Relaxed point defects in Li2TaNbO6 (R3)

Each is one defect in a periodic cell, named by the atoms that it adds and removes. Nearby atoms may have rearranged, and its site needn't be the most stable one. Unless it was free, the lattice is the bulk crystal's, which may come from another functional.

One interstitial F atom (FLi16Nb8O48Ta8, charge +1), loosely relaxed in HSE06:
81
Lattice="-5.1363 -8.8963 0 -10.2726 0 0 -5.1363 -2.9654 -9.2268" pbc="T T T"
Ta -17.948 -10.378 -8.594
Ta -12.798 -10.36 -8.591
Ta -15.365 -5.934 -8.579
Ta -10.192 -5.84 -8.639
O -10.868 -7.687 -8.238
O -16.305 -10.559 -7.665
O -11.159 -10.597 -7.683
O -8.285 -8.85 -7.671
O -13.383 -8.791 -7.652
O -16.368 -7.265 -7.668
O -8.572 -6.134 -7.717
O -5.751 -4.409 -7.666
O -10.869 -4.304 -7.717
O -13.81 -2.803 -7.674
O -8.654 -2.756 -7.65
O -13.753 -6.141 -7.614
Li -15.403 -8.91 -7.112
O -11.18 -6.788 -7.141
Li -10.138 -9.016 -7
Li -12.821 -4.46 -7.008
Li -7.66 -4.434 -7.02
Nb -7.67 -7.419 -6.273
Nb -10.271 -2.99 -6.308
Nb -5.119 -2.969 -6.281
Nb -12.94 -7.425 -6.156
O -14.714 -10.308 -5.364
O -9.633 -10.308 -5.371
O -9.317 -7.65 -5.351
O -7.044 -5.877 -5.358
O -9.259 -4.288 -5.359
O -6.77 -3.191 -5.357
O -16.967 -8.757 -5.329
O -11.873 -8.736 -5.299
O -14.581 -7.562 -5.273
O -14.384 -4.26 -5.331
O -11.893 -3.175 -5.343
O -12.258 -5.881 -5.246
Li -5.147 -5.849 -4.762
Li -7.735 -10.381 -4.67
Li -10.28 -5.958 -4.69
Li -7.646 -1.519 -4.652
Ta -15.374 -9.019 -4.032
Ta -10.254 -8.888 -3.977
Ta -7.704 -4.447 -3.987
Ta -12.823 -4.43 -3.949
O -10.889 -7.365 -3.054
O -8.698 -5.772 -3.068
O -6.049 -4.663 -3.059
O -8.326 -2.923 -3.057
O -3.211 -2.889 -3.055
O -6.12 -1.329 -3.056
O -13.772 -9.098 -3.029
O -8.62 -9.106 -3.044
O -5.816 -7.442 -3.032
O -13.842 -5.759 -3.036
O -11.188 -4.626 -3.017
O -11.246 -1.363 -3.042
Li -5.126 -2.963 -2.508
Li -12.788 -7.401 -2.386
Li -7.773 -7.434 -2.383
Li -10.226 -2.986 -2.35
Nb -5.196 -6.119 -1.837
Nb -10.247 -5.917 -1.663
Nb -7.664 -1.481 -1.659
Nb -2.518 -1.48 -1.664
F -4.311 -4.312 -0.919
O -6.788 -6.156 -0.812
O -12.176 -8.84 -0.745
O -7.037 -8.84 -0.734
O -14.394 -7.21 -0.728
O -9.24 -7.231 -0.716
O -11.901 -6.151 -0.749
O -9.596 -4.392 -0.728
O -11.813 -2.799 -0.721
O -6.643 -2.815 -0.722
O -9.311 -1.712 -0.729
O -4.19 -1.664 -0.719
Li -7.644 -4.488 -0.091
Li -10.243 -8.844 -0.045
Li -12.749 -4.466 -0.023
Li -10.242 -0.017 -0.008

One interstitial F atom (FLi16Nb8O48Ta8, atomic moments summing to 0.9 μB), loosely relaxed in HSE06:
81
Lattice="-5.1363 -8.8963 0 -10.2726 0 0 -5.1363 -2.9654 -9.2268" pbc="T T T"
Li -15.382 -11.823 -9.224
Li -17.843 -7.42 -9.167
Ta -17.948 -10.373 -8.551
Ta -12.833 -10.36 -8.591
Ta -15.397 -5.893 -8.557
Ta -10.3 -5.826 -8.498
O -11.18 -10.561 -7.662
O -13.455 -8.829 -7.672
O -16.33 -10.559 -7.582
O -8.322 -8.841 -7.64
O -16.421 -7.224 -7.643
O -13.799 -6.102 -7.589
O -8.65 -6.109 -7.62
O -5.793 -4.381 -7.636
O -10.972 -4.334 -7.61
O -13.839 -2.788 -7.643
O -8.714 -2.792 -7.648
O -11.313 -7.161 -7.524
Li -10.255 -8.844 -7.096
Li -15.379 -8.852 -7.009
Li -7.7 -4.409 -6.975
Li -12.87 -4.424 -6.885
Nb -5.14 -2.915 -6.256
Nb -12.845 -7.397 -6.222
Nb -7.698 -7.404 -6.225
Nb -10.267 -2.947 -6.202
O -14.561 -7.681 -5.384
O -14.75 -10.327 -5.276
O -9.641 -10.284 -5.328
O -17.014 -8.75 -5.295
O -11.873 -8.721 -5.276
O -9.364 -7.595 -5.322
O -12.228 -5.853 -5.301
O -7.026 -5.875 -5.3
O -9.237 -4.28 -5.303
O -14.396 -4.24 -5.34
O -11.892 -3.231 -5.28
O -6.781 -3.161 -5.315
Li -15.347 -5.928 -4.799
Li -10.296 -5.893 -4.618
Li -12.856 -1.541 -4.643
Li -7.691 -1.472 -4.584
Ta -15.406 -8.891 -3.965
Ta -10.266 -8.863 -3.951
Ta -12.912 -4.476 -3.89
Ta -7.669 -4.431 -3.935
O -13.952 -5.999 -3.33
O -3.234 -2.811 -3.187
O -13.791 -9.089 -3.007
O -8.66 -9.06 -2.979
O -5.842 -7.408 -2.985
O -10.918 -7.337 -3.034
O -8.686 -5.746 -3.022
O -11.257 -4.661 -2.99
O -6.024 -4.592 -2.972
O -8.332 -2.914 -3.014
O -11.27 -1.332 -3.027
O -6.146 -1.289 -3.02
Li -5.115 -2.85 -2.451
Li -12.821 -7.451 -2.42
Li -10.26 -2.967 -2.365
Li -7.727 -7.397 -2.327
Nb -5.07 -5.996 -1.748
Nb -2.537 -1.506 -1.673
Nb -10.251 -5.913 -1.626
Nb -7.696 -1.468 -1.607
F -3.466 -4.586 -1.523
O -14.326 -7.258 -0.767
O -6.791 -6.259 -0.789
O -4.234 -1.87 -0.753
O -7.099 -8.911 -0.681
O -12.157 -8.844 -0.69
O -9.259 -7.263 -0.715
O -11.843 -6.18 -0.652
O -9.612 -4.376 -0.705
O -11.806 -2.796 -0.719
O -9.362 -1.665 -0.7
O -6.738 -2.78 -0.649
O -4.999 -4.708 -0.197
Li -7.669 -4.499 -0.07
Li -5.138 -8.88 -0.011

One interstitial F atom (FLi16Nb8O48Ta8, charge -1), relaxed in HSE06:
81
Lattice="-5.1363 -8.8963 0 -10.2726 0 0 -5.1363 -2.9654 -9.2268" pbc="T T T"
Li -17.921 -7.409 -9.203
Li -10.237 -2.966 -9.193
Ta -12.838 -10.37 -8.588
Ta -15.406 -5.897 -8.551
Ta -17.948 -10.378 -8.546
Ta -10.296 -5.898 -8.525
O -11.176 -10.563 -7.665
O -13.453 -8.836 -7.671
O -16.337 -10.57 -7.574
O -8.339 -8.841 -7.644
O -16.432 -7.226 -7.644
O -13.812 -6.103 -7.575
O -8.649 -6.112 -7.605
O -10.955 -4.36 -7.618
O -5.795 -4.385 -7.625
O -13.836 -2.795 -7.633
O -8.707 -2.799 -7.646
O -11.326 -7.151 -7.473
Li -10.28 -8.828 -7.264
Li -15.374 -8.87 -6.983
Li -7.712 -4.407 -6.98
Li -12.845 -4.433 -6.855
Nb -12.845 -7.393 -6.202
Nb -7.711 -7.403 -6.224
Nb -10.292 -2.976 -6.197
Nb -5.131 -2.924 -6.24
O -14.588 -7.703 -5.404
O -14.772 -10.353 -5.282
O -9.646 -10.285 -5.319
O -17.034 -8.76 -5.303
O -9.369 -7.582 -5.306
O -7.022 -5.883 -5.297
O -9.231 -4.297 -5.299
O -14.397 -4.229 -5.304
O -11.899 -3.255 -5.258
O -6.783 -3.159 -5.314
O -11.898 -8.727 -5.247
O -12.272 -5.866 -5.243
Li -15.354 -5.951 -4.786
Li -12.848 -1.559 -4.656
Li -10.324 -5.874 -4.608
Li -7.723 -1.475 -4.587
Ta -15.435 -8.865 -3.948
Ta -10.272 -8.857 -3.949
Ta -7.675 -4.437 -3.936
Ta -12.933 -4.493 -3.788
O -14.025 -6.041 -3.352
O -3.259 -2.76 -3.21
O -13.802 -9.1 -3.01
O -8.669 -9.036 -2.97
O -5.854 -7.422 -2.98
O -10.934 -7.341 -3.019
O -8.658 -5.758 -3.006
O -11.182 -4.673 -3.039
O -6.023 -4.574 -2.974
O -8.337 -2.922 -3.012
O -11.28 -1.339 -3.032
O -6.149 -1.286 -3.01
Li -12.871 -7.45 -2.423
Li -10.269 -2.963 -2.378
Li -5.123 -2.838 -2.435
Li -7.689 -7.389 -2.303
F -13.387 -4.611 -1.757
Nb -5.058 -5.897 -1.683
Nb -2.553 -1.497 -1.679
Nb -10.244 -5.914 -1.629
Nb -7.709 -1.462 -1.612
O -14.317 -7.226 -0.751
O -6.779 -6.263 -0.791
O -7.089 -8.907 -0.686
O -12.169 -8.842 -0.687
O -9.258 -7.27 -0.711
O -9.605 -4.377 -0.701
O -11.804 -2.775 -0.716
O -4.231 -1.83 -0.744
O -9.369 -1.659 -0.695
O -11.806 -6.186 -0.618
O -6.764 -2.773 -0.642
O -4.884 -4.571 -0.35
Li -7.656 -4.508 -0.053
Li -5.14 -8.86 -0.014

One interstitial Co atom (CoLi16Nb8O48Ta8, charge +3), loosely relaxed in r2SCAN:
81
Lattice="-5.1363 -8.8963 0 -10.2726 0 0 -5.1363 -2.9654 -9.2268" pbc="T T T"
Li -12.799 -7.408 -9.214
Li -7.729 -7.381 -9.218
Li -10.285 -3.007 -9.215
Ta -17.914 -10.331 -8.606
Ta -12.908 -10.345 -8.6
Ta -15.405 -6.002 -8.602
Ta -10.274 -5.93 -8.453
O -11.167 -10.496 -7.673
O -5.883 -4.423 -7.676
O -13.772 -2.88 -7.674
O -16.3 -10.574 -7.635
O -8.355 -8.899 -7.61
O -13.507 -8.825 -7.638
O -16.416 -7.292 -7.639
O -11.286 -7.261 -7.574
O -13.803 -6.108 -7.605
O -8.616 -6.148 -7.571
O -10.914 -4.385 -7.579
O -8.664 -2.788 -7.614
Li -10.258 -8.809 -6.991
Li -12.761 -4.503 -6.98
Li -7.796 -4.484 -6.987
Li -15.405 -8.896 -6.921
Nb -5.125 -2.967 -6.649
Nb -12.878 -7.441 -6.216
Nb -7.65 -7.426 -6.219
Nb -10.285 -2.913 -6.22
O -14.734 -10.295 -5.301
O -16.961 -8.78 -5.294
O -11.858 -8.747 -5.266
O -9.37 -7.705 -5.327
O -14.535 -7.617 -5.302
O -7.038 -5.888 -5.276
O -12.248 -5.825 -5.326
O -9.196 -4.267 -5.324
O -11.93 -3.157 -5.284
O -9.639 -10.476 -5.218
O -14.533 -4.218 -5.216
O -6.659 -3.106 -5.214
Li -10.271 -5.932 -4.719
Li -17.948 -10.376 -4.621
Li -12.86 -10.36 -4.62
Li -15.411 -5.961 -4.615
Co -5.142 -2.966 -4.081
Ta -10.248 -8.851 -3.959
Ta -12.821 -4.489 -3.953
Ta -7.756 -4.444 -3.958
Ta -15.41 -8.897 -3.916
O -5.954 -4.441 -3.076
O -3.453 -2.937 -3.08
O -6.007 -1.523 -3.08
O -13.738 -9.124 -3.018
O -8.631 -9.073 -2.991
O -10.946 -7.382 -3.004
O -5.78 -7.336 -3.021
O -13.813 -5.79 -2.999
O -8.682 -5.794 -3.013
O -11.195 -4.62 -3.004
O -8.378 -2.941 -2.992
O -11.304 -1.345 -3.024
Li -12.855 -7.453 -2.374
Li -7.665 -7.411 -2.371
Li -10.298 -2.932 -2.366
Li -5.133 -2.974 -1.836
Nb -10.268 -5.928 -1.648
Nb -5.105 -5.921 -1.609
Nb -7.708 -1.512 -1.61
Nb -2.588 -1.454 -1.61
O -6.807 -6.115 -0.751
O -12.161 -8.841 -0.748
O -7.053 -8.832 -0.7
O -14.401 -7.264 -0.691
O -9.284 -7.273 -0.689
O -11.935 -6.119 -0.7
O -9.602 -4.399 -0.693
O -11.847 -2.835 -0.743
O -9.362 -1.696 -0.696
O -4.491 -4.388 -0.64
O -6.689 -2.811 -0.637
O -4.222 -1.703 -0.641
Li -15.407 -8.901 -0.352

One interstitial Co atom (CoLi16Nb8O48Ta8, charge +1, atomic moments summing to 2 μB), loosely relaxed in r2SCAN:
81
Lattice="-5.1363 -8.8963 0 -10.2726 0 0 -5.1363 -2.9654 -9.2268" pbc="T T T"
Li -12.843 -7.385 -8.738
Ta -17.97 -10.35 -8.616
Ta -12.837 -10.353 -8.534
Ta -15.399 -5.92 -8.537
Ta -10.285 -5.923 -8.542
O -16.395 -7.279 -7.658
O -10.955 -4.386 -7.659
O -16.323 -10.556 -7.642
O -11.17 -10.538 -7.648
O -13.489 -8.838 -7.57
O -8.363 -8.843 -7.643
O -11.271 -7.246 -7.576
O -13.759 -6.12 -7.568
O -8.629 -6.123 -7.636
O -5.782 -4.387 -7.64
O -13.825 -2.803 -7.649
O -8.699 -2.801 -7.638
Li -7.705 -4.442 -7.12
Li -15.402 -8.878 -6.971
Li -10.278 -8.874 -6.954
Li -12.837 -4.446 -6.952
Nb -7.714 -7.446 -6.263
Nb -10.308 -2.908 -6.268
Nb -5.066 -2.935 -6.273
Nb -12.838 -7.397 -6.126
O -7.001 -5.87 -5.372
O -9.302 -4.323 -5.367
O -6.803 -3.112 -5.372
O -14.758 -10.309 -5.304
O -9.597 -10.3 -5.309
O -16.971 -8.753 -5.306
O -11.841 -8.763 -5.26
O -14.516 -7.587 -5.262
O -9.361 -7.618 -5.312
O -12.152 -5.853 -5.264
O -14.395 -4.283 -5.303
O -11.947 -3.151 -5.315
Li -12.845 -10.355 -4.623
Li -10.268 -5.939 -4.628
Li -5.128 -5.9 -4.599
Li -2.567 -1.47 -4.564
Ta -7.703 -4.418 -4.199
Ta -15.43 -8.882 -3.921
Ta -10.261 -8.901 -3.92
Ta -12.825 -4.416 -3.919
O -8.665 -5.804 -3.066
O -6.049 -4.601 -3.06
O -8.397 -2.925 -3.059
O -13.764 -9.083 -3.004
O -8.613 -9.085 -2.999
O -10.923 -7.362 -3.014
O -5.819 -7.355 -3
O -13.834 -5.762 -3.014
O -11.173 -4.605 -2.993
O -3.222 -2.897 -3.005
O -6.118 -1.351 -3.006
O -11.274 -1.326 -3.004
Li -12.835 -7.387 -2.361
Li -7.703 -7.449 -2.359
Li -10.298 -2.925 -2.359
Li -5.099 -2.938 -2.367
Co -7.72 -4.465 -1.755
Nb -10.224 -5.932 -1.662
Nb -5.135 -5.885 -1.652
Nb -7.723 -1.477 -1.648
Nb -2.565 -1.467 -1.589
O -12.184 -8.852 -0.699
O -7.04 -8.809 -0.691
O -9.263 -7.259 -0.687
O -14.412 -7.241 -0.702
O -11.912 -6.128 -0.712
O -6.857 -6.048 -0.689
O -9.517 -4.364 -0.68
O -4.474 -4.376 -0.697
O -6.742 -2.911 -0.693
O -11.824 -2.819 -0.685
O -9.366 -1.679 -0.699
O -4.247 -1.68 -0.697
Li -10.268 -8.895 -0.002
Li -5.132 -8.875 -0.017
Li -12.821 -4.433 -0.015

One interstitial Co atom (CoLi16Nb8O48Ta8, charge +2, atomic moments summing to 2.9 μB), loosely relaxed in r2SCAN:
81
Lattice="-5.1363 -8.8963 0 -10.2726 0 0 -5.1363 -2.9654 -9.2268" pbc="T T T"
Li -12.814 -7.405 -9.215
Li -7.719 -7.391 -9.217
Li -10.279 -2.998 -9.211
Ta -12.905 -10.363 -8.592
Ta -17.924 -10.326 -8.604
Ta -15.402 -5.975 -8.588
Ta -10.27 -5.93 -8.443
O -11.182 -10.523 -7.688
O -5.842 -4.416 -7.688
O -13.772 -2.865 -7.689
O -16.309 -10.57 -7.633
O -8.353 -8.873 -7.62
O -13.511 -8.84 -7.634
O -16.406 -7.285 -7.638
O -11.268 -7.28 -7.576
O -13.78 -6.123 -7.619
O -8.603 -6.117 -7.574
O -10.941 -4.393 -7.581
O -8.687 -2.805 -7.622
Li -10.252 -8.864 -6.961
Li -12.807 -4.489 -6.967
Li -7.735 -4.443 -6.961
Li -15.409 -8.9 -6.932
Nb -5.099 -2.943 -6.576
Nb -12.869 -7.437 -6.222
Nb -7.658 -7.414 -6.222
Nb -10.285 -2.933 -6.218
O -9.631 -10.354 -5.335
O -14.74 -10.305 -5.304
O -16.965 -8.771 -5.296
O -11.863 -8.76 -5.275
O -14.526 -7.618 -5.302
O -9.369 -7.635 -5.317
O -12.21 -5.854 -5.314
O -7.02 -5.89 -5.277
O -14.448 -4.258 -5.296
O -9.251 -4.296 -5.306
O -6.744 -3.173 -5.309
O -11.937 -3.146 -5.285
Li -10.269 -5.928 -4.679
Li -17.97 -10.365 -4.643
Li -12.866 -10.378 -4.636
Li -15.396 -5.952 -4.621
Co -5.178 -2.956 -4.053
Ta -10.252 -8.835 -3.972
Ta -12.825 -4.488 -3.96
Ta -7.748 -4.446 -3.964
Ta -15.408 -8.9 -3.919
O -13.741 -9.111 -3.014
O -8.63 -9.09 -3.013
O -10.951 -7.37 -3.017
O -5.787 -7.361 -3.008
O -13.832 -5.784 -3.01
O -8.699 -5.8 -3.024
O -11.192 -4.623 -3.007
O -6.021 -4.543 -3.01
O -8.355 -2.925 -3.011
O -3.375 -2.946 -3.035
O -6.034 -1.443 -3.04
O -11.286 -1.347 -3.017
Li -12.852 -7.429 -2.367
Li -7.685 -7.419 -2.369
Li -10.277 -2.944 -2.359
Li -5.13 -2.989 -1.819
Nb -10.263 -5.918 -1.649
Nb -5.131 -5.924 -1.606
Nb -7.692 -1.489 -1.61
Nb -2.583 -1.479 -1.618
O -12.153 -8.831 -0.736
O -7.064 -8.84 -0.709
O -14.402 -7.271 -0.695
O -9.287 -7.277 -0.696
O -11.94 -6.118 -0.709
O -6.819 -6.125 -0.731
O -9.597 -4.393 -0.703
O -11.837 -2.838 -0.728
O -9.356 -1.695 -0.707
O -4.493 -4.395 -0.632
O -6.685 -2.809 -0.638
O -4.221 -1.709 -0.641
Li -15.415 -8.904 -0.294

One interstitial Co atom (CoLi16Nb8O48Ta8, charge +4, atomic moments summing to 1 μB), loosely relaxed in r2SCAN:
81
Lattice="-5.1363 -8.8963 0 -10.2726 0 0 -5.1363 -2.9654 -9.2268" pbc="T T T"
Li -12.794 -7.408 -9.215
Li -7.738 -7.371 -9.222
Li -10.284 -3.016 -9.215
Ta -17.894 -10.318 -8.622
Ta -12.923 -10.336 -8.602
Ta -15.406 -6.012 -8.604
Ta -10.273 -5.932 -8.442
O -11.163 -10.481 -7.674
O -5.888 -4.428 -7.656
O -13.742 -2.899 -7.685
O -16.291 -10.573 -7.635
O -8.348 -8.915 -7.596
O -13.514 -8.82 -7.632
O -16.414 -7.302 -7.633
O -11.295 -7.253 -7.56
O -8.615 -6.16 -7.565
O -13.814 -6.107 -7.594
O -10.9 -4.382 -7.571
O -8.655 -2.78 -7.604
Li -10.252 -8.793 -7.015
Li -12.746 -4.523 -6.994
Li -7.806 -4.482 -7.003
Li -15.404 -8.903 -6.911
Nb -5.094 -2.951 -6.732
Nb -12.889 -7.45 -6.215
Nb -7.629 -7.423 -6.227
Nb -10.291 -2.906 -6.221
O -14.739 -10.292 -5.297
O -16.961 -8.778 -5.286
O -9.372 -7.702 -5.329
O -14.538 -7.62 -5.292
O -7.034 -5.887 -5.266
O -12.265 -5.818 -5.321
O -9.182 -4.257 -5.318
O -11.931 -3.156 -5.276
O -9.656 -10.489 -5.227
O -11.867 -8.752 -5.249
O -14.549 -4.182 -5.198
O -6.615 -3.114 -5.189
Li -10.279 -5.919 -4.758
Li -17.954 -10.374 -4.625
Li -12.88 -10.358 -4.619
Li -15.412 -5.966 -4.6
Co -5.161 -2.955 -4.08
Ta -10.236 -8.808 -3.984
Ta -12.805 -4.502 -3.953
Ta -7.778 -4.465 -3.954
Ta -15.413 -8.902 -3.911
O -5.957 -4.42 -3.075
O -3.505 -2.953 -3.095
O -5.949 -1.574 -3.099
O -13.737 -9.138 -3.011
O -8.642 -9.089 -2.995
O -10.952 -7.378 -2.997
O -5.774 -7.34 -3.008
O -13.818 -5.785 -2.998
O -8.683 -5.809 -3.001
O -11.188 -4.614 -2.998
O -8.356 -2.933 -2.996
O -11.314 -1.345 -3.015
Li -12.861 -7.459 -2.387
Li -7.66 -7.417 -2.369
Li -10.3 -2.929 -2.373
Li -5.134 -2.989 -1.816
Nb -10.269 -5.926 -1.643
Nb -5.099 -5.925 -1.599
Nb -7.726 -1.52 -1.591
Nb -2.59 -1.442 -1.598
O -12.154 -8.842 -0.757
O -7.06 -8.828 -0.696
O -14.392 -7.264 -0.686
O -9.291 -7.274 -0.68
O -11.938 -6.103 -0.696
O -6.806 -6.117 -0.747
O -9.598 -4.396 -0.689
O -11.849 -2.831 -0.736
O -9.369 -1.692 -0.683
O -4.496 -4.391 -0.629
O -6.689 -2.808 -0.626
O -4.222 -1.71 -0.636
Li -15.411 -8.89 -0.471

One interstitial Co atom (CoLi16Nb8O48Ta8, charge +4, atomic moments summing to 1 μB), loosely relaxed in HSE06:
81
Lattice="-5.1363 -8.8963 0 -10.2726 0 0 -5.1363 -2.9654 -9.2268" pbc="T T T"
Ta -17.894 -10.312 -8.625
Ta -12.927 -10.339 -8.604
Ta -15.403 -6.012 -8.605
Ta -10.273 -5.933 -8.446
O -11.168 -10.497 -7.66
O -13.755 -2.886 -7.673
O -16.306 -10.588 -7.63
O -8.333 -8.921 -7.594
O -13.494 -8.825 -7.629
O -16.423 -7.281 -7.63
O -11.303 -7.235 -7.557
O -8.63 -6.175 -7.557
O -13.828 -6.118 -7.59
O -10.879 -4.387 -7.565
O -5.874 -4.425 -7.648
O -8.66 -2.764 -7.6
Li -10.25 -8.786 -7.03
Li -12.739 -4.525 -7.011
Li -7.81 -4.483 -7.019
Li -15.403 -8.901 -6.928
Nb -5.101 -2.956 -6.73
Nb -12.885 -7.452 -6.219
Nb -7.63 -7.42 -6.229
Nb -10.293 -2.905 -6.224
O -14.759 -10.302 -5.296
O -16.96 -8.756 -5.286
O -9.358 -7.722 -5.321
O -14.52 -7.635 -5.293
O -7.057 -5.898 -5.262
O -12.282 -5.824 -5.315
O -9.176 -4.238 -5.311
O -11.911 -3.172 -5.274
O -9.671 -10.509 -5.209
O -11.864 -8.726 -5.249
O -14.552 -4.162 -5.187
O -6.599 -3.118 -5.174
Li -10.276 -5.919 -4.769
Li -17.947 -10.375 -4.635
Li -12.88 -10.351 -4.626
Li -15.415 -5.969 -4.614
Co -5.158 -2.957 -4.083
Ta -10.239 -8.82 -3.97
Ta -15.414 -8.9 -3.912
Ta -12.811 -4.498 -3.948
Ta -7.771 -4.459 -3.943
O -5.956 -4.421 -3.072
O -3.501 -2.95 -3.097
O -5.956 -1.571 -3.101
O -13.753 -9.148 -3.001
O -8.647 -9.097 -2.99
O -10.935 -7.384 -2.989
O -5.755 -7.344 -3.002
O -13.828 -5.771 -2.997
O -8.688 -5.789 -2.992
O -11.204 -4.627 -2.989
O -8.347 -2.936 -2.991
O -11.319 -1.326 -3.009
Li -12.861 -7.459 -2.402
Li -7.655 -7.413 -2.384
Li -10.304 -2.926 -2.387
Li -5.133 -2.983 -1.82
Nb -10.266 -5.924 -1.653
Nb -5.099 -5.923 -1.602
Nb -7.72 -1.52 -1.597
Nb -2.592 -1.443 -1.601
O -12.178 -8.851 -0.75
O -7.075 -8.838 -0.691
O -9.29 -7.252 -0.679
O -14.393 -7.245 -0.683
O -11.919 -6.117 -0.695
O -6.789 -6.135 -0.742
O -9.618 -4.407 -0.686
O -11.844 -2.807 -0.731
O -9.349 -1.705 -0.682
O -4.512 -4.402 -0.625
O -6.69 -2.789 -0.622
O -4.205 -1.722 -0.631
Li -15.409 -8.891 -0.505
Li -7.655 -4.444 -0.001
Li -2.6 -4.402 -0.009
Li -5.15 -0.052 -0.002

One interstitial Co atom (CoLi16Nb8O48Ta8, charge +3), loosely relaxed in HSE06:
81
Lattice="-5.1363 -8.8963 0 -10.2726 0 0 -5.1363 -2.9654 -9.2268" pbc="T T T"
Ta -17.913 -10.324 -8.61
Ta -12.913 -10.347 -8.602
Ta -15.401 -6.002 -8.604
Ta -10.273 -5.93 -8.454
O -11.176 -10.513 -7.659
O -5.863 -4.421 -7.665
O -13.785 -2.865 -7.665
O -16.316 -10.588 -7.629
O -8.338 -8.903 -7.608
O -13.489 -8.831 -7.635
O -16.423 -7.272 -7.636
O -11.295 -7.243 -7.571
O -8.63 -6.162 -7.563
O -13.817 -6.121 -7.6
O -10.894 -4.389 -7.575
O -8.672 -2.771 -7.611
Li -10.256 -8.805 -7.006
Li -12.759 -4.504 -6.995
Li -7.795 -4.482 -7.001
Li -15.405 -8.894 -6.939
Nb -5.127 -2.967 -6.65
Nb -12.875 -7.441 -6.22
Nb -7.651 -7.422 -6.222
Nb -10.285 -2.914 -6.222
O -14.755 -10.306 -5.3
O -16.958 -8.757 -5.295
O -11.856 -8.725 -5.267
O -9.355 -7.719 -5.322
O -14.516 -7.634 -5.302
O -7.058 -5.9 -5.272
O -12.266 -5.834 -5.317
O -9.192 -4.248 -5.316
O -11.911 -3.172 -5.282
O -9.662 -10.491 -5.206
O -14.53 -4.192 -5.205
O -6.639 -3.124 -5.204
Li -10.27 -5.932 -4.727
Li -17.949 -10.377 -4.635
Li -12.857 -10.36 -4.634
Li -15.412 -5.96 -4.629
Co -5.142 -2.968 -4.073
Ta -10.248 -8.86 -3.955
Ta -7.746 -4.438 -3.952
Ta -15.411 -8.896 -3.918
Ta -12.829 -4.484 -3.949
O -5.956 -4.448 -3.067
O -3.446 -2.935 -3.075
O -6.013 -1.519 -3.076
O -13.754 -9.135 -3.008
O -8.642 -9.088 -2.987
O -10.929 -7.389 -3
O -5.761 -7.342 -3.015
O -13.825 -5.774 -2.997
O -8.686 -5.776 -3.006
O -11.21 -4.631 -2.996
O -8.36 -2.94 -2.991
O -11.31 -1.325 -3.018
Li -12.854 -7.45 -2.389
Li -7.662 -7.41 -2.387
Li -10.297 -2.929 -2.382
Li -5.131 -2.971 -1.837
Nb -10.266 -5.926 -1.661
Nb -5.107 -5.919 -1.611
Nb -7.705 -1.51 -1.613
Nb -2.588 -1.456 -1.612
O -12.184 -8.85 -0.74
O -7.071 -8.843 -0.695
O -9.283 -7.25 -0.688
O -14.399 -7.243 -0.688
O -11.916 -6.133 -0.7
O -6.79 -6.134 -0.745
O -9.623 -4.41 -0.69
O -11.841 -2.812 -0.736
O -9.344 -1.71 -0.694
O -4.508 -4.399 -0.633
O -6.688 -2.79 -0.631
O -4.205 -1.716 -0.635
Li -15.405 -8.9 -0.382
Li -7.662 -4.444 -0.001
Li -2.59 -4.413 -0.004
Li -5.149 -0.041 -0.001

One interstitial Co atom (CoLi16Nb8O48Ta8, charge +2, atomic moments summing to 2.9 μB), loosely relaxed in HSE06:
81
Lattice="-5.1363 -8.8963 0 -10.2726 0 0 -5.1363 -2.9654 -9.2268" pbc="T T T"
Li -10.281 -2.998 -9.225
Ta -12.907 -10.362 -8.593
Ta -17.926 -10.322 -8.605
Ta -15.399 -5.974 -8.589
Ta -10.271 -5.931 -8.445
O -11.191 -10.544 -7.677
O -5.824 -4.414 -7.68
O -13.792 -2.848 -7.683
O -16.326 -10.583 -7.627
O -8.338 -8.877 -7.619
O -13.492 -8.845 -7.631
O -16.414 -7.265 -7.635
O -11.277 -7.263 -7.574
O -13.792 -6.136 -7.613
O -8.619 -6.132 -7.566
O -10.922 -4.396 -7.578
O -8.695 -2.789 -7.62
Li -10.253 -8.862 -6.975
Li -12.806 -4.486 -6.98
Li -7.733 -4.44 -6.973
Li -15.407 -8.898 -6.949
Nb -5.104 -2.947 -6.569
Nb -12.866 -7.436 -6.225
Nb -7.658 -7.414 -6.226
Nb -10.286 -2.931 -6.224
O -9.658 -10.369 -5.329
O -14.758 -10.315 -5.303
O -16.963 -8.751 -5.298
O -11.862 -8.737 -5.274
O -9.354 -7.653 -5.315
O -14.509 -7.634 -5.304
O -12.225 -5.864 -5.31
O -7.043 -5.904 -5.273
O -9.248 -4.275 -5.305
O -14.435 -4.233 -5.296
O -11.917 -3.161 -5.283
O -6.728 -3.192 -5.304
Li -17.969 -10.366 -4.656
Li -10.266 -5.927 -4.689
Li -12.863 -10.377 -4.649
Li -15.394 -5.952 -4.638
Ta -10.254 -8.837 -3.969
Ta -12.827 -4.485 -3.959
Ta -7.746 -4.44 -3.963
Co -5.165 -2.958 -4.023
Ta -15.41 -8.899 -3.92
O -13.758 -9.122 -3.004
O -8.643 -9.106 -3.009
O -10.935 -7.372 -3.012
O -5.77 -7.365 -3.004
O -13.843 -5.767 -3.011
O -8.705 -5.782 -3.02
O -11.204 -4.635 -3.002
O -6.033 -4.559 -2.998
O -8.339 -2.927 -3.009
O -3.348 -2.95 -3.019
O -6.047 -1.419 -3.028
O -11.293 -1.328 -3.012
Li -12.854 -7.427 -2.384
Li -7.682 -7.419 -2.385
Li -10.277 -2.939 -2.375
Li -5.127 -2.986 -1.811
Nb -10.26 -5.916 -1.657
Nb -5.131 -5.925 -1.609
Nb -7.691 -1.488 -1.614
Nb -2.579 -1.478 -1.619
O -12.177 -8.839 -0.729
O -7.08 -8.847 -0.705
O -14.399 -7.25 -0.694
O -9.286 -7.255 -0.695
O -11.921 -6.132 -0.708
O -6.801 -6.144 -0.727
O -9.617 -4.404 -0.698
O -11.832 -2.816 -0.723
O -9.34 -1.711 -0.705
O -4.511 -4.409 -0.627
O -6.686 -2.787 -0.633
O -4.202 -1.722 -0.636
Li -15.413 -8.904 -0.31
Li -7.675 -4.442 -0.001
Li -2.582 -4.423 -0.004
